Relaxed structures: P-3m1 Mg3Nb6O11(01-12) on Pm-3m BaSnO3(110)

1 cell of Mg3Nb6O11(01-12) on 3 of BaSnO3(110), with [2-1-10] along [1-10]; the film is strained by −3.3% and −3.6% in the plane and +3.4% along its normal. The learned potential PET-MAD placed the film on the substrate, for up to three pairs of terminations. DFT then relaxed up to 6 Å on each side of the interface, with the rest of the substrate held and the rest of the film rigid, and the same atoms of each slab alone.

The interface (21 Ba, 24 Mg, 48 Nb, 151 O and 21 Sn atoms), relaxed in r2SCAN+rVV10:
265
Lattice="0 5.8312 0 -12.3698 0 0 0 0 60.48" pbc="T T F"
O -10.307 4.471 7.344
O -6.184 4.471 7.344
O -2.061 4.471 7.344
Ba -8.245 5.684 8.352
Ba -4.122 5.684 8.352
Ba 0.001 5.684 8.352
O -8.245 2.621 8.496
O -4.122 2.621 8.496
O 0.001 2.621 8.496
Sn -10.307 2.974 8.593
Sn -6.183 2.974 8.593
Sn -2.06 2.974 8.593
O -10.308 1.304 9.791
O -6.185 1.304 9.791
O -2.061 1.304 9.791
O -10.312 4.23 10.164
O -6.188 4.23 10.164
O -2.065 4.23 10.164
O -8.247 0.017 11.423
O -4.124 0.017 11.423
O -0.001 0.017 11.423
Sn -10.309 5.826 11.427
Sn -6.185 5.826 11.427
Sn -2.062 5.826 11.427
Ba -8.249 2.889 11.474
Ba -4.126 2.889 11.474
Ba -0.003 2.889 11.474
O -10.308 1.458 12.896
O -6.185 1.458 12.896
O -2.062 1.458 12.896
O -10.308 4.373 12.896
O -6.185 4.373 12.896
O -2.062 4.373 12.896
Ba -8.246 0 14.354
Ba -4.123 0 14.354
Ba 0 0 14.354
Sn -10.308 2.916 14.354
O -8.246 2.916 14.354
Sn -6.185 2.916 14.354
O -4.123 2.916 14.354
Sn -2.062 2.916 14.354
O 0 2.916 14.354
O -10.308 1.458 15.812
O -6.185 1.458 15.812
O -2.062 1.458 15.812
O -10.308 4.373 15.812
O -6.185 4.373 15.812
O -2.062 4.373 15.812
Sn -10.308 0 17.269
O -8.246 0 17.269
Sn -6.185 0 17.269
O -4.123 0 17.269
Sn -2.062 0 17.269
O 0 0 17.269
Ba -8.246 2.916 17.269
Ba -4.123 2.916 17.269
Ba 0 2.916 17.269
O -10.308 1.458 18.727
O -6.185 1.458 18.727
O -2.062 1.458 18.727
O -10.308 4.373 18.727
O -6.185 4.373 18.727
O -2.062 4.373 18.727
Ba -8.246 0 20.185
Ba -4.123 0 20.185
Ba 0 0 20.185
Sn -10.308 2.916 20.185
O -8.246 2.916 20.185
Sn -6.185 2.916 20.185
O -4.123 2.916 20.185
Sn -2.062 2.916 20.185
O 0 2.916 20.185
O -10.308 1.458 21.643
O -6.185 1.458 21.643
O -2.062 1.458 21.643
O -10.308 4.373 21.643
O -6.185 4.373 21.643
O -2.062 4.373 21.643
Ba -12.318 2.915 22.996
O -4.104 5.796 23.032
Sn -10.311 0.012 23.099
Sn -2.098 0.009 23.068
O -0.037 0.012 23.114
Ba -8.17 2.898 23.104
Ba -4.219 2.872 23.101
O -8.25 5.775 23.114
Sn -6.152 5.787 23.121
O -6.115 1.342 24.567
O -2.183 1.443 24.578
O -10.314 1.469 24.606
O -6.009 4.272 24.61
O -10.424 4.487 24.628
O -2.189 4.504 24.699
O -0.004 2.785 25.699
O -8.294 3.069 25.733
Ba -8.203 0.131 25.835
Ba -0.07 0.043 25.892
Sn -1.891 2.953 25.885
Ba -4.289 0.01 26.114
Sn -10.299 3.01 26.057
Sn -6.383 3.079 26.396
O -3.711 2.673 26.617
O -6.39 4.959 27.331
O -1.708 3.856 27.888
O -1.71 1.104 27.98
O -11.803 5.405 28.413
O -9.101 5.37 28.435
Nb -3.115 2.437 28.503
O -4.343 1.046 28.932
O -9.054 2.396 28.917
Mg -7.187 5.264 29.025
Nb -10.396 3.936 29.063
Nb -10.398 0.859 29.225
O -4.291 3.741 29.173
O -11.79 2.385 29.285
Mg -5.668 2.386 29.591
Nb -0.726 4.04 29.728
Nb -0.737 0.794 29.779
Mg -3.994 5.368 30.127
O -6.909 0.961 30.244
O -2.082 2.417 30.311
O -6.916 3.787 30.269
O -2.109 5.33 30.59
Nb -8.269 2.384 30.879
O -9.706 0.893 31.144
O -9.735 3.837 31.124
Nb -11.22 5.268 31.418
O -4.927 2.361 31.627
O -4.872 5.303 31.84
O -0.197 0.879 31.906
O -0.219 3.867 31.869
Mg -3.041 2.402 32.092
Nb -6.336 1.015 32.257
Nb -6.327 3.734 32.261
Mg -1.492 5.302 32.603
O -7.657 5.29 32.719
Nb -8.978 1.018 33.179
Mg -12.254 2.38 33.175
Nb -8.98 3.736 33.164
O -2.757 0.889 33.329
O -2.754 3.891 33.331
O -10.481 5.29 33.499
O -10.396 2.377 33.793
Nb -4.145 5.31 33.906
O -5.586 3.842 34.248
O -5.587 0.928 34.251
Nb -7.028 2.378 34.594
O -0.827 5.299 34.715
O -0.777 2.37 34.939
O -8.411 0.976 35.161
O -8.411 3.795 35.154
Mg -11.338 5.305 35.26
Nb -2.24 0.815 35.361
Nb -2.215 3.941 35.355
Mg -9.719 2.387 35.819
O -3.534 2.384 35.817
Nb -4.859 0.829 36.281
Nb -4.834 3.953 36.275
Mg -8.108 5.296 36.377
O -11.028 0.977 36.479
O -11.027 3.796 36.476
O -6.295 2.401 36.699
O -6.248 5.3 36.922
Nb -0.043 2.394 37.039
O -1.485 0.927 37.382
O -1.485 3.843 37.385
Nb -2.926 5.294 37.728
O -9.095 2.384 37.849
O -9.046 5.285 38.073
O -4.309 0.88 38.288
O -4.31 3.892 38.295
Mg -7.236 2.389 38.394
Nb -10.483 1.025 38.489
Nb -10.508 3.73 38.495
O -11.802 5.299 38.951
Mg -5.618 5.303 38.953
Nb -0.732 1.037 39.409
Nb -0.758 3.744 39.415
Mg -4.007 2.381 39.511
O -6.925 0.881 39.61
O -6.927 3.892 39.613
O -2.193 5.316 39.833
O -2.147 2.384 40.056
Nb -8.311 5.31 40.174
O -9.753 0.928 40.519
O -9.753 3.842 40.516
Nb -11.195 2.378 40.862
O -4.993 5.299 40.983
O -4.944 2.37 41.207
O -0.208 0.976 41.429
O -0.208 3.795 41.422
Mg -3.135 5.305 41.528
Nb -6.406 0.815 41.63
Nb -6.381 3.941 41.623
O -7.7 2.384 42.085
Mg -1.516 2.387 42.087
Nb -9.026 0.829 42.549
Nb -9.001 3.953 42.543
Mg -12.275 5.296 42.645
O -2.825 0.977 42.747
O -2.824 3.796 42.745
O -10.462 2.401 42.967
O -10.415 5.3 43.19
Nb -4.21 2.394 43.308
O -5.652 0.927 43.65
O -5.652 3.843 43.653
Nb -7.093 5.294 43.996
O -0.892 2.384 44.117
O -0.842 5.285 44.341
O -8.476 0.88 44.556
O -8.476 3.892 44.563
Mg -11.403 2.389 44.662
Nb -2.28 1.025 44.757
Nb -2.305 3.73 44.764
Mg -9.785 5.303 45.221
O -3.599 5.299 45.219
Nb -4.899 1.037 45.677
Nb -4.924 3.744 45.683
Mg -8.174 2.381 45.779
O -11.092 0.881 45.879
O -11.094 3.892 45.881
O -6.36 5.316 46.101
O -6.313 2.384 46.324
Nb -0.108 5.31 46.442
O -1.55 0.928 46.787
O -1.55 3.842 46.784
Nb -2.991 2.378 47.13
O -9.16 5.299 47.251
O -9.095 2.413 47.482
O -4.375 0.965 47.707
O -4.385 3.785 47.697
Mg -7.297 5.218 47.785
Nb -10.562 0.849 47.878
Nb -10.582 3.966 47.871
O -11.881 2.395 48.366
Mg -5.647 2.387 48.382
Nb -0.823 0.821 48.795
Nb -0.826 3.941 48.812
Mg -4.071 5.269 48.871
O -6.956 0.929 48.965
O -6.897 3.807 49.122
O -2.287 2.358 49.264
O -2.244 5.301 49.503
Nb -8.333 2.402 49.552
O -9.764 3.903 49.847
O -9.855 1.03 49.983
Nb -11.252 5.359 50.276
O -5.019 2.24 50.541
O -4.956 5.145 50.658
Nb -6.489 0.893 50.921
O -0.367 0.874 50.896
O -0.209 3.877 50.873
Mg -3.119 2.066 51.02
Nb -6.546 3.545 51.245
Mg -1.554 5.215 51.441
Nb -9.257 3.978 51.751
Nb -8.985 1.202 51.877
Mg -12.045 2.339 51.887
O -7.702 5.302 51.887
O -2.676 3.651 52.136
O -2.981 0.551 52.308
O -10.47 5.584 52.331
Nb -4.121 4.815 52.351
O -10.313 2.596 52.659
O -5.545 3.978 53.14

The strained slab of P-3m1 Mg3Nb6O11(01-12) alone (24 Mg, 48 Nb and 88 O atoms), relaxed in r2SCAN+rVV10:
160
Lattice="0 5.8312 0 -12.3698 0 0 0 0 38.4" pbc="T T F"
O -1.685 1.038 6.532
O -9.246 5.417 7.094
Nb -3.068 1.855 7.379
O -4.189 3.418 7.385
O -9.091 2.527 7.47
O -4.481 0.679 7.632
O -11.906 2.34 7.733
Nb -10.572 4.018 7.824
Nb -10.391 0.956 7.933
Mg -7.534 5.224 7.917
Mg -5.627 2.261 8.275
Nb -0.654 0.492 8.442
Mg -4.047 4.913 8.731
O -6.8 3.744 8.84
Nb -0.654 3.704 8.814
O -6.954 0.934 8.873
O -2.235 2.078 9.056
O -2.147 5.039 9.25
Nb -8.277 2.396 9.512
O -9.74 0.935 9.832
O -9.655 3.885 9.753
Nb -11.2 5.256 10.126
O -4.917 2.344 10.212
O -4.875 5.237 10.477
O -0.276 0.814 10.567
O -0.193 3.819 10.791
Nb -6.342 0.987 10.919
Mg -3.106 2.301 10.862
Nb -6.335 3.691 10.939
Mg -1.513 5.244 11.329
O -7.644 5.268 11.363
Nb -8.964 1.004 11.843
Nb -8.97 3.712 11.839
Mg -12.241 2.237 11.918
O -2.77 0.819 12.028
O -2.785 3.826 12.023
O -10.437 5.284 12.218
O -10.391 2.349 12.479
Nb -4.162 5.258 12.59
O -5.604 0.876 12.935
O -5.603 3.791 12.932
Nb -7.045 2.327 13.278
O -0.843 5.248 13.399
O -0.794 2.318 13.623
O -8.428 0.924 13.845
O -8.428 3.744 13.838
Mg -11.355 5.253 13.944
Nb -2.257 0.763 14.046
Nb -2.232 3.889 14.039
Mg -9.736 2.336 14.503
O -3.551 2.332 14.501
Nb -4.876 0.777 14.965
Nb -4.851 3.901 14.959
Mg -8.125 5.245 15.061
O -11.045 0.925 15.163
O -11.044 3.745 15.161
O -6.312 2.349 15.383
O -6.265 5.248 15.606
Nb -0.06 2.342 15.724
O -1.502 0.875 16.066
O -1.502 3.792 16.069
Nb -2.943 5.242 16.413
O -9.112 2.332 16.533
O -9.063 5.234 16.757
O -4.327 0.828 16.972
O -4.327 3.84 16.979
Mg -7.253 2.338 17.078
Nb -10.5 0.974 17.173
Nb -10.525 3.679 17.18
O -11.819 5.247 17.635
Mg -5.635 5.251 17.637
Nb -0.749 0.986 18.093
Nb -0.775 3.693 18.099
Mg -4.024 2.329 18.195
O -6.942 0.829 18.295
O -6.944 3.841 18.297
O -2.21 5.264 18.517
O -2.164 2.333 18.74
Nb -8.328 5.258 18.858
O -9.77 0.876 19.203
O -9.77 3.791 19.2
Nb -11.212 2.327 19.547
O -5.01 5.248 19.667
O -4.961 2.318 19.891
O -0.225 0.924 20.113
O -0.225 3.744 20.106
Mg -3.152 5.253 20.212
Nb -6.423 0.763 20.314
Nb -6.398 3.889 20.307
O -7.717 2.332 20.769
Mg -1.533 2.336 20.771
Nb -9.043 0.777 21.233
Nb -9.018 3.901 21.227
Mg -12.292 5.245 21.329
O -2.842 0.925 21.431
O -2.841 3.745 21.429
O -10.479 2.349 21.651
O -10.432 5.248 21.874
Nb -4.227 2.342 21.992
O -5.669 0.875 22.334
O -5.669 3.792 22.337
Nb -7.11 5.242 22.68
O -0.909 2.332 22.801
O -0.86 5.234 23.025
O -8.493 0.828 23.24
O -8.493 3.84 23.247
Mg -11.42 2.338 23.346
Nb -2.297 0.974 23.441
Nb -2.322 3.679 23.448
O -3.616 5.247 23.903
Mg -9.802 5.251 23.905
Nb -4.916 0.986 24.361
Nb -4.941 3.693 24.367
Mg -8.191 2.329 24.463
O -11.109 0.829 24.563
O -11.111 3.841 24.565
O -6.377 5.264 24.785
O -6.33 2.333 25.008
Nb -0.125 5.258 25.126
O -1.567 0.876 25.471
O -1.567 3.791 25.468
Nb -3.009 2.327 25.815
O -9.177 5.248 25.935
O -9.112 2.361 26.166
O -4.393 0.914 26.391
O -4.402 3.734 26.381
Mg -7.314 5.166 26.469
Nb -10.579 0.798 26.562
Nb -10.599 3.915 26.555
O -11.898 2.343 27.05
Mg -5.664 2.336 27.066
Nb -0.84 0.769 27.479
Nb -0.843 3.89 27.496
O -6.973 0.878 27.65
Mg -4.088 5.217 27.555
O -6.914 3.756 27.806
O -2.304 2.307 27.948
Nb -8.35 2.351 28.236
O -2.261 5.25 28.187
O -9.781 3.851 28.531
O -9.872 0.978 28.667
Nb -11.269 5.308 28.96
O -5.036 2.188 29.225
O -4.973 5.093 29.342
Nb -6.506 0.842 29.605
O -0.384 0.823 29.58
O -0.226 3.825 29.557
Mg -3.136 2.014 29.704
Nb -6.564 3.493 29.929
Mg -1.571 5.163 30.125
Nb -9.274 3.926 30.435
Nb -9.002 1.15 30.561
Mg -12.062 2.288 30.571
O -7.719 5.25 30.571
O -2.693 3.599 30.82
O -2.998 0.5 30.992
Nb -4.138 4.763 31.035
O -10.487 5.532 31.015
O -10.33 2.544 31.343
O -5.561 3.926 31.824
